Relaxed structures: Ibam Ba2ZnAs2(110) on C2/c GdNbO4(22-1)

2 cells of Ba2ZnAs2(110) on 2 of GdNbO4(22-1), with [001] along [1-10]; the film is strained by +2.0% and −0.7% in the plane and −0.4% along its normal. The learned potential PET-MAD placed the film on the substrate, for up to three pairs of terminations. DFT then relaxed up to 6 Å on each side of the interface, with the rest of the substrate held and the rest of the film rigid, and the same atoms of each slab alone.

The interface (32 As, 32 Ba, 28 Gd, 28 Nb, 112 O and 16 Zn atoms), relaxed in r2SCAN+rVV10:
248
Lattice="6.5494 0 0 -0.3656 15.2751 0 0 0 60.48" pbc="T T F"
O 4.009 3.936 7.601
O 3.826 11.573 7.601
O 2.437 6.435 8.627
O 2.254 14.073 8.627
O 0.141 4.342 8.691
O -0.041 11.979 8.691
O 0.043 0.102 8.844
O -0.139 7.74 8.844
Nb 0.757 6.059 9.247
Nb 0.574 13.696 9.247
Nb 4.346 4.041 9.284
Nb 4.163 11.679 9.284
Gd 4.332 0.118 9.461
Gd 0.855 2.279 9.476
Gd 4.15 7.756 9.461
Gd 0.673 9.917 9.476
O 5.142 2.295 9.738
O 4.959 9.933 9.738
O 2.621 3.638 10.024
O 4.9 5.814 10.01
O 2.438 11.275 10.024
O 4.717 13.452 10.01
O 2.355 0.738 10.529
O 2.172 8.376 10.529
O 0.919 5.771 11.083
O 0.736 13.408 11.083
O 4.823 0.483 11.638
O 0.547 2.625 11.593
O 4.64 8.121 11.638
O 0.364 10.262 11.593
O 4.577 3.975 11.96
O 4.394 11.612 11.96
Nb 5.354 2.271 12.19
Gd 2.235 4.182 12.246
Nb 5.171 9.909 12.19
Gd 2.052 11.819 12.246
Gd 5.526 6.049 12.325
Gd 5.343 13.687 12.325
Nb 2.492 0.352 12.37
Nb 2.309 7.989 12.37
O 3.127 6.286 12.713
O 2.944 13.924 12.713
O 3.079 2.086 12.948
O 2.896 9.723 12.948
O 0.774 0.06 12.988
O 0.592 7.697 12.988
O 0.312 4.548 13.536
O 0.129 12.186 13.536
O 5.591 1.981 13.984
O 5.408 9.618 13.984
O 2.814 4.435 14.582
O 5.119 6.495 14.551
O 2.631 12.073 14.582
O 4.936 14.133 14.551
O 2.768 0.254 14.808
O 2.585 7.892 14.808
Nb 3.39 6.18 15.139
Nb 3.207 13.817 15.139
Gd 0.387 0.455 15.226
Gd 0.204 8.092 15.226
Gd 3.689 2.366 15.272
Gd 3.506 10.004 15.272
Nb 0.503 4.279 15.359
Nb 0.32 11.916 15.359
O 1.308 2.567 15.69
O 1.125 10.205 15.69
O 5.324 3.963 15.948
O 1.079 6.023 15.916
O 5.141 11.601 15.948
O 0.897 13.661 15.916
O 5.034 0.84 16.514
O 4.851 8.478 16.514
O 3.581 5.91 16.962
O 3.398 13.548 16.962
O 3.292 2.788 17.529
O 3.109 10.425 17.529
O 0.987 0.727 17.561
O 0.804 8.365 17.561
O 0.758 4.184 17.787
O 0.576 11.821 17.787
Nb 1.563 2.472 18.118
Nb 1.38 10.11 18.118
Gd 4.927 4.385 18.204
Gd 4.744 12.022 18.204
Nb 5.226 0.571 18.338
Gd 1.679 6.296 18.251
Nb 5.043 8.208 18.338
Gd 1.496 13.933 18.251
O 5.847 6.497 18.669
O 5.664 14.134 18.669
O 3.497 0.255 18.926
O 5.802 2.316 18.895
O 3.314 7.893 18.926
O 5.619 9.953 18.895
O 3.024 4.77 19.493
O 2.841 12.408 19.493
O 1.754 2.202 19.941
O 1.571 9.84 19.941
O 5.526 4.657 20.539
O 1.282 6.717 20.508
O 5.343 12.294 20.539
O 1.099 14.355 20.508
O 5.481 0.476 20.765
O 5.298 8.113 20.765
Nb 6.102 6.402 21.096
Nb 5.92 14.039 21.096
Gd 3.1 0.677 21.183
Gd 6.401 2.588 21.23
Gd 2.917 8.314 21.183
Gd 6.218 10.225 21.23
Nb 3.216 4.5 21.316
Nb 3.033 12.138 21.316
O 4.02 2.789 21.647
O 3.837 10.426 21.647
O 1.487 4.185 21.905
O 3.792 6.245 21.873
O 1.304 11.822 21.905
O 3.609 13.883 21.873
O 1.197 1.062 22.472
O 1.014 8.7 22.472
O 6.294 6.132 22.92
O 6.111 13.77 22.92
O 5.976 2.987 23.515
O 3.534 8.607 23.524
O 5.857 10.576 23.512
O 3.684 0.979 23.55
O 3.438 4.409 23.762
O 3.31 11.997 23.754
Nb 4.133 10.311 24.124
Nb 4.261 2.716 24.165
Gd 1.061 4.612 24.166
Gd 4.346 6.523 24.241
Gd 0.942 12.243 24.154
Gd 4.206 14.138 24.198
Nb 1.484 0.783 24.267
Nb 1.178 8.443 24.293
O 1.862 14.325 24.507
O 1.984 6.763 24.626
O 6.263 0.438 24.822
O 1.946 2.552 24.865
O 1.8 10.14 24.937
O 6.035 8.089 24.974
O 5.604 4.931 25.371
O 5.571 12.578 25.376
O 4.378 2.325 25.986
O 4.286 10.008 25.972
O 3.841 14.671 26.419
O 1.622 4.86 26.49
O 1.621 12.521 26.504
O 3.932 6.965 26.559
O 1.697 0.699 26.681
Gd 5.979 0.735 26.938
O 1.447 8.358 27.027
Gd 2.345 2.884 27.246
Nb 5.745 4.681 27.206
Nb 2.189 6.583 27.212
Gd 5.603 8.466 27.222
Gd 2.423 10.572 27.194
Nb 5.826 12.289 27.197
Nb 2.151 14.28 27.194
O 0.025 2.97 27.523
O 0.107 10.62 27.589
O -0.135 6.331 27.835
O -0.139 13.99 27.827
O 4.117 4.25 27.94
O 4.139 12.083 27.881
O 2.656 14.365 28.874
O 2.382 6.478 28.973
Ba 4.986 2.161 29.762
Ba 1.204 8.756 29.961
As 4.46 9.338 30.047
As 1.711 1.988 30.194
Ba 4.148 12.899 30.491
Ba 1.811 5.095 31.162
As 1.302 11.785 31.363
As 4.987 4.326 31.837
Zn 5.896 10.502 31.975
Zn 3 10.029 32.137
Zn 3.21 2.333 32.235
Zn 0.112 2.448 32.28
As 4.944 0.416 32.587
As 1.511 7.97 32.911
Ba 1.217 14.865 32.895
Ba 4.797 7.39 33.122
As 4.582 10.669 34.006
As 1.662 2.877 34.127
Ba 4.828 3.015 34.849
Ba 1.37 10.653 34.849
Ba 1.456 5.998 35.524
Ba 4.548 13.636 35.524
As 4.729 6.103 36.337
As 1.271 13.741 36.337
Ba 1.585 1.758 37.236
Ba 4.677 9.396 37.236
As 4.895 0.997 37.667
As 1.438 8.635 37.667
Zn 3.102 6.725 38.241
Zn 6.351 6.747 38.231
Zn 2.893 14.384 38.231
Zn 6.194 14.362 38.241
As 1.467 4.839 38.803
As 4.559 12.476 38.803
Ba 4.776 4.075 39.236
Ba 1.318 11.713 39.236
As 4.724 7.371 40.135
As 1.267 15.009 40.135
Ba 1.446 7.48 40.948
Ba 4.538 15.117 40.948
Ba 1.532 2.825 41.623
Ba 4.624 10.462 41.623
As 4.804 2.93 42.436
As 1.347 10.567 42.436
Ba 4.753 6.223 43.335
Ba 1.295 13.86 43.335
As 1.514 5.461 43.766
As 4.606 13.099 43.766
Zn 3.178 3.551 44.34
Zn 6.426 3.573 44.33
Zn 2.969 11.211 44.33
Zn 6.27 11.189 44.34
As 1.543 1.665 44.902
As 4.635 9.303 44.902
Ba 4.852 0.902 45.335
Ba 1.394 8.54 45.335
As 4.8 4.198 46.234
As 1.343 11.835 46.234
Ba 1.522 4.306 47.047
Ba 4.614 11.944 47.047
Ba 4.7 7.289 47.722
Ba 1.243 14.926 47.722
As 1.41 7.366 48.504
As 4.502 15.004 48.504
Ba 4.821 3.117 49.539
Ba 1.364 10.755 49.539
As 1.581 2.342 49.912
As 4.673 9.98 49.912
Zn 3.291 0.405 50.369
Zn 6.444 0.435 50.352
Zn -0.167 8.042 50.369
Zn 2.986 8.073 50.352
As 4.691 6.178 50.959
As 1.233 13.816 50.959
Ba 1.453 5.45 51.396
Ba 4.544 13.088 51.396
As 4.868 0.989 52.287
As 1.411 8.627 52.287
Ba 1.591 1.001 52.946
Ba 4.683 8.639 52.946

The strained slab of Ibam Ba2ZnAs2(110) alone (32 As, 32 Ba and 16 Zn atoms), relaxed in r2SCAN+rVV10:
80
Lattice="6.5494 0 0 -0.3656 15.2751 0 0 0 38.4" pbc="T T F"
Ba 4.851 1.589 7.545
Ba 1.392 9.227 7.544
As 1.575 1.614 8.2
As 4.667 9.251 8.201
Ba 1.542 4.78 9.108
Ba 4.634 12.417 9.108
As 4.845 4.071 9.529
As 1.387 11.709 9.53
Zn -0.017 2.18 10.125
Zn 3.17 2.207 10.112
Zn 3.075 9.817 10.125
Zn 6.262 9.844 10.112
As 4.866 0.247 10.57
As 1.409 7.884 10.569
Ba 4.718 7.144 10.905
Ba 1.26 14.782 10.905
As 1.575 2.873 11.986
As 4.666 10.51 11.986
Ba 4.841 2.959 12.764
Ba 1.383 10.597 12.764
Ba 1.469 5.942 13.44
Ba 4.561 13.579 13.44
As 4.742 6.047 14.253
As 1.284 13.684 14.253
Ba 1.598 1.702 15.152
Ba 4.69 9.34 15.152
As 4.908 0.941 15.583
As 1.451 8.579 15.583
Zn 6.364 6.691 16.147
Zn 2.906 14.328 16.147
Zn 3.115 6.669 16.157
Zn -0.342 14.306 16.157
As 1.48 4.782 16.718
As 4.572 12.42 16.718
Ba 4.789 4.019 17.152
Ba 1.331 11.657 17.152
As 4.737 7.315 18.051
As 1.28 14.953 18.051
Ba 1.459 7.423 18.863
Ba 4.551 15.061 18.863
Ba 1.545 2.768 19.539
Ba 4.637 10.406 19.539
As 4.817 2.873 20.352
As 1.36 10.511 20.352
Ba 4.766 6.166 21.251
Ba 1.308 13.804 21.251
As 1.527 5.405 21.682
As 4.619 13.043 21.682
Zn 6.439 3.517 22.246
Zn 2.982 11.155 22.246
Zn 3.191 3.495 22.256
Zn -0.266 11.133 22.256
As 1.556 1.609 22.817
As 4.648 9.247 22.817
Ba 4.865 0.846 23.251
Ba 1.407 8.483 23.251
As 4.814 4.142 24.15
As 1.356 11.779 24.15
Ba 1.535 4.25 24.962
Ba 4.627 11.887 24.962
Ba 4.713 7.232 25.638
Ba 1.256 14.87 25.638
As 1.423 7.31 26.419
As 4.515 14.948 26.419
Ba 4.834 3.061 27.454
Ba 1.377 10.699 27.454
As 1.594 2.286 27.828
As 4.686 9.924 27.828
Zn 3.304 0.349 28.284
Zn 6.457 0.379 28.267
Zn -0.154 7.986 28.284
Zn 2.999 8.017 28.267
As 4.704 6.122 28.875
As 1.246 13.759 28.875
Ba 1.466 5.394 29.312
Ba 4.558 13.032 29.312
As 4.881 0.933 30.203
As 1.424 8.571 30.203
Ba 1.604 0.945 30.862
Ba 4.696 8.582 30.862
